Relaxed structures from a DFT study of the reaction H* + H* → H2(g) (recombinative desorption) at two neighbouring top atoms (Ga-H and Ga-H) on H-covered GaN(0001), with one In atom in the nearest like top site that isn't bonded to the site

They can include metastable forms and reference structures, such as a clean host or a free molecule. Learned potentials proposed many of the starting structures, and made any amorphous part.

A slab (B3F9Ga47H18InN48), relaxed in r2SCAN+rVV10 with the first 45 atoms held:
126
Lattice="11.0051 0 0 -5.5026 9.5307 0 0 0 25" pbc="T T F"
F 3.091 1.156 6
F 8.459 2.099 6
F -0.544 3.099 6
F -2.412 4.332 6
F 2.956 5.276 6
F 4.958 6.276 6
F 3.091 7.509 6
F -2.546 8.453 6
F -0.544 9.453 6
B 3.668 0 6.457
B -1.834 3.177 6.457
B 3.668 6.354 6.457
H 9.171 0 6.987
H 0.917 1.588 6.987
H 6.42 1.588 6.987
H 3.668 3.177 6.987
H 0.917 4.765 6.987
H 6.42 4.765 6.987
H -1.834 6.354 6.987
H -4.585 7.942 6.987
H 0.917 7.942 6.987
N 3.668 0 7.997
N 9.171 0 7.997
N 0.917 1.588 7.997
N 6.42 1.588 7.997
N -1.834 3.177 7.997
N 3.668 3.177 7.997
N 0.917 4.765 7.997
N 6.42 4.765 7.997
N -1.834 6.354 7.997
N 3.668 6.354 7.997
N -4.585 7.942 7.997
N 0.917 7.942 7.997
Ga 1.834 0 8.635
Ga 7.337 0 8.635
Ga -0.917 1.588 8.635
Ga 4.586 1.588 8.635
Ga 1.834 3.177 8.635
Ga 7.337 3.177 8.635
Ga -0.917 4.765 8.635
Ga 4.585 4.765 8.635
Ga -3.668 6.354 8.635
Ga 1.834 6.354 8.635
Ga -0.917 7.942 8.635
Ga 4.585 7.942 8.635
N 1.831 0 10.579
N 7.335 0.002 10.568
N -0.916 1.585 10.579
N 4.59 1.592 10.582
N 1.835 3.176 10.564
N 7.332 3.174 10.582
N -0.916 4.769 10.578
N 4.588 4.761 10.58
N -3.669 6.352 10.564
N 1.83 6.355 10.578
N -0.914 7.94 10.579
N 4.586 7.947 10.578
Ga 3.669 0.001 11.225
Ga 9.169 0.001 11.227
Ga 0.917 1.59 11.223
Ga 6.42 1.587 11.24
Ga -1.835 3.177 11.225
Ga 3.668 3.175 11.227
Ga 0.918 4.764 11.22
Ga 6.421 4.765 11.227
Ga -1.835 6.355 11.222
Ga 3.669 6.353 11.222
Ga -4.585 7.941 11.22
Ga 0.918 7.944 11.227
N 3.667 0.001 13.189
N 9.165 0 13.162
N 0.919 1.595 13.157
N 6.423 1.583 13.185
N -1.834 3.179 13.19
N 3.661 3.175 13.163
N 0.922 4.76 13.153
N 6.425 4.771 13.163
N -1.841 6.356 13.157
N 3.669 6.353 13.185
N 0.921 7.948 13.162
N 6.422 7.935 13.153
Ga 1.801 -0.001 13.796
Ga -0.904 1.566 13.802
Ga 4.594 1.612 13.823
Ga 1.831 3.178 13.849
Ga 7.312 3.181 13.823
Ga 4.6 4.74 13.8
Ga -0.9 4.794 13.797
Ga -3.667 6.357 13.848
Ga 1.807 6.351 13.799
Ga -0.904 7.92 13.802
Ga 4.601 7.964 13.799
Ga 1.837 9.526 13.87
N -0.906 1.569 15.761
N 4.508 1.611 15.774
N 1.812 3.181 15.757
N 7.356 3.255 15.774
N 4.599 4.741 15.757
N -0.887 4.807 15.753
N 1.816 6.331 15.758
N -3.661 6.376 15.757
N -0.905 7.923 15.761
N 4.614 7.947 15.757
N 1.881 9.45 15.771
N -3.72 9.526 15.753
Ga -1.802 3.198 16.033
Ga 3.671 6.349 16.032
Ga -1.869 9.513 16.034
Ga 0.926 1.608 16.515
Ga 3.608 3.194 16.514
Ga 0.928 4.744 16.521
Ga 6.435 4.826 16.514
Ga -1.856 6.356 16.515
Ga -4.572 7.922 16.521
Ga 0.934 7.924 16.513
Ga 3.676 9.506 16.513
In 6.431 1.568 16.787
H 9.207 0.002 18.063
H 0.922 1.582 18.062
H 3.661 3.216 18.063
H 0.91 4.768 18.068
H 6.389 4.789 18.063
H -1.831 6.347 18.062
H 0.898 7.912 18.063
H -4.584 7.95 18.068
H 6.411 1.608 18.493

A slab (B3F9Ga47H16InN48), relaxed in r2SCAN+rVV10 with the first 45 atoms held:
124
Lattice="11.0051 0 0 -5.5026 9.5307 0 0 0 25" pbc="T T F"
F 3.091 1.156 6
F 8.459 2.099 6
F -0.544 3.099 6
F -2.412 4.332 6
F 2.956 5.276 6
F 4.958 6.276 6
F 3.091 7.509 6
F -2.546 8.453 6
F -0.544 9.453 6
B 3.668 0 6.457
B -1.834 3.177 6.457
B 3.668 6.354 6.457
H 9.171 0 6.987
H 0.917 1.588 6.987
H 6.42 1.588 6.987
H 3.668 3.177 6.987
H 0.917 4.765 6.987
H 6.42 4.765 6.987
H -1.834 6.354 6.987
H -4.585 7.942 6.987
H 0.917 7.942 6.987
N 3.668 0 7.997
N 9.171 0 7.997
N 0.917 1.588 7.997
N 6.42 1.588 7.997
N -1.834 3.177 7.997
N 3.668 3.177 7.997
N 0.917 4.765 7.997
N 6.42 4.765 7.997
N -1.834 6.354 7.997
N 3.668 6.354 7.997
N -4.585 7.942 7.997
N 0.917 7.942 7.997
Ga 1.834 0 8.635
Ga 7.337 0 8.635
Ga -0.917 1.588 8.635
Ga 4.586 1.588 8.635
Ga 1.834 3.177 8.635
Ga 7.337 3.177 8.635
Ga -0.917 4.765 8.635
Ga 4.585 4.765 8.635
Ga -3.668 6.354 8.635
Ga 1.834 6.354 8.635
Ga -0.917 7.942 8.635
Ga 4.585 7.942 8.635
N 7.34 0.004 10.571
N 4.594 1.59 10.58
N 10.086 1.584 10.579
N 1.834 3.178 10.564
N 7.333 3.177 10.587
N -0.925 4.768 10.575
N 4.591 4.763 10.579
N 7.333 6.349 10.567
N 1.836 6.363 10.575
N -0.912 7.936 10.578
N 4.583 7.947 10.583
N -3.672 9.527 10.576
Ga 9.172 0.002 11.24
Ga 0.913 1.585 11.213
Ga 6.425 1.588 11.241
Ga 3.674 3.177 11.217
Ga 9.171 3.173 11.233
Ga 0.91 4.778 11.198
Ga 6.418 4.763 11.241
Ga 3.672 6.35 11.23
Ga -1.84 6.356 11.225
Ga 0.919 7.949 11.229
Ga 6.417 7.937 11.223
Ga -1.832 9.528 11.218
N 0.92 1.589 13.146
N 3.666 3.172 13.149
N 0.903 4.793 13.117
N 9.175 0.003 13.185
N 6.431 1.585 13.185
N -1.825 3.169 13.206
N 6.415 4.763 13.185
N 3.673 6.34 13.202
N -1.851 6.359 13.16
N 6.417 7.929 13.156
N 0.922 7.959 13.166
N -1.834 9.526 13.178
Ga -0.883 1.563 13.837
Ga 4.596 1.603 13.807
Ga 1.816 3.206 13.763
Ga 7.319 3.177 13.838
Ga 4.59 4.719 13.84
Ga -0.906 4.799 13.793
Ga 1.806 6.36 13.796
Ga -0.904 7.921 13.807
Ga 4.6 7.955 13.815
Ga -3.695 9.524 13.784
Ga 7.345 0.002 13.881
Ga 7.33 6.354 13.86
N 1.765 3.261 15.647
N -0.904 4.82 15.746
N -3.711 9.505 15.741
N -0.843 1.569 15.841
N 4.519 1.59 15.754
N 7.376 3.249 15.789
N 4.567 4.684 15.841
N 1.814 6.355 15.751
N 7.327 6.365 15.771
N -0.903 7.917 15.769
N 4.608 7.926 15.774
N 1.898 9.464 15.785
Ga -1.779 3.194 16.056
Ga 3.664 6.323 16.057
Ga -1.864 9.503 16.063
Ga 1.071 1.652 16.503
Ga 3.493 3.077 16.526
Ga 0.909 4.781 16.493
Ga 6.434 4.805 16.54
Ga -1.867 6.356 16.519
Ga 0.939 7.937 16.517
Ga 6.425 7.917 16.528
Ga 3.693 9.498 16.54
In 6.431 1.574 16.792
H 0.896 4.795 18.04
H 6.425 4.774 18.092
H -1.84 6.347 18.068
H 0.903 7.924 18.067
H -4.582 7.97 18.075
H 3.704 9.5 18.092
H 6.384 1.623 18.498

A slab (B3F9Ga47H16InN48), relaxed in r2SCAN+rVV10 with the first 45 atoms held:
124
Lattice="11.0051 0 0 -5.5026 9.5307 0 0 0 25" pbc="T T F"
F 3.091 1.156 6
F 8.459 2.099 6
F -0.544 3.099 6
F -2.412 4.332 6
F 2.956 5.276 6
F 4.958 6.276 6
F 3.091 7.509 6
F -2.546 8.453 6
F -0.544 9.453 6
B 3.668 0 6.457
B -1.834 3.177 6.457
B 3.668 6.354 6.457
H 9.171 0 6.987
H 0.917 1.588 6.987
H 6.42 1.588 6.987
H 3.668 3.177 6.987
H 0.917 4.765 6.987
H 6.42 4.765 6.987
H -1.834 6.354 6.987
H -4.585 7.942 6.987
H 0.917 7.942 6.987
N 3.668 0 7.997
N 9.171 0 7.997
N 0.917 1.588 7.997
N 6.42 1.588 7.997
N -1.834 3.177 7.997
N 3.668 3.177 7.997
N 0.917 4.765 7.997
N 6.42 4.765 7.997
N -1.834 6.354 7.997
N 3.668 6.354 7.997
N -4.585 7.942 7.997
N 0.917 7.942 7.997
Ga 1.834 0 8.635
Ga 7.337 0 8.635
Ga -0.917 1.588 8.635
Ga 4.586 1.588 8.635
Ga 1.834 3.177 8.635
Ga 7.337 3.177 8.635
Ga -0.917 4.765 8.635
Ga 4.585 4.765 8.635
Ga -3.668 6.354 8.635
Ga 1.834 6.354 8.635
Ga -0.917 7.942 8.635
Ga 4.585 7.942 8.635
N 7.336 0.003 10.569
N 4.591 1.592 10.582
N 10.088 1.585 10.579
N 1.835 3.177 10.565
N 7.332 3.175 10.583
N -0.918 4.769 10.578
N 4.589 4.762 10.58
N 1.831 6.357 10.577
N 7.336 6.352 10.565
N -0.914 7.938 10.579
N 4.585 7.946 10.579
N -3.672 9.53 10.578
Ga 3.669 0 11.222
Ga 9.169 0 11.23
Ga 0.916 1.588 11.22
Ga 6.422 1.588 11.24
Ga -1.835 3.176 11.227
Ga 3.67 3.176 11.224
Ga 0.916 4.769 11.215
Ga 6.421 4.764 11.23
Ga -1.836 6.355 11.224
Ga 3.669 6.353 11.224
Ga 0.918 7.946 11.228
Ga 6.419 7.939 11.221
N 0.917 4.769 13.144
N 9.166 -0.001 13.167
N 0.919 1.593 13.156
N 6.426 1.584 13.185
N -1.831 3.177 13.193
N 3.663 3.175 13.161
N 6.424 4.769 13.168
N -1.843 6.357 13.159
N 3.669 6.35 13.189
N 6.42 7.933 13.154
N 0.921 7.951 13.165
N -1.836 9.529 13.186
Ga -0.901 1.564 13.809
Ga 4.596 1.608 13.816
Ga 1.827 3.186 13.825
Ga 7.315 3.18 13.829
Ga 4.6 4.737 13.808
Ga -0.902 4.795 13.798
Ga 1.807 6.354 13.8
Ga -0.904 7.92 13.805
Ga 4.6 7.961 13.805
Ga -3.7 9.527 13.792
Ga -3.669 6.356 13.853
Ga 1.838 9.528 13.875
N 1.797 3.207 15.734
N -0.901 1.565 15.78
N 4.514 1.598 15.771
N 7.362 3.255 15.78
N 4.601 4.735 15.779
N -0.891 4.811 15.754
N 1.815 6.338 15.758
N -3.663 6.373 15.762
N -0.904 7.92 15.765
N 4.611 7.941 15.763
N -3.716 9.512 15.753
N 1.883 9.454 15.777
Ga -1.795 3.198 16.043
Ga 3.667 6.343 16.043
Ga -1.868 9.507 16.046
Ga 0.958 1.615 16.524
Ga 3.588 3.167 16.52
Ga 0.921 4.758 16.522
Ga 6.441 4.822 16.524
Ga -1.858 6.356 16.518
Ga 0.935 7.928 16.516
Ga 6.428 7.917 16.526
Ga 3.678 9.501 16.523
In 6.433 1.573 16.792
H 0.901 4.789 18.069
H 6.409 4.788 18.074
H -1.834 6.347 18.066
H 0.899 7.917 18.067
H 6.415 7.945 18.074
H 3.7 9.517 18.074
H 6.4 1.617 18.499
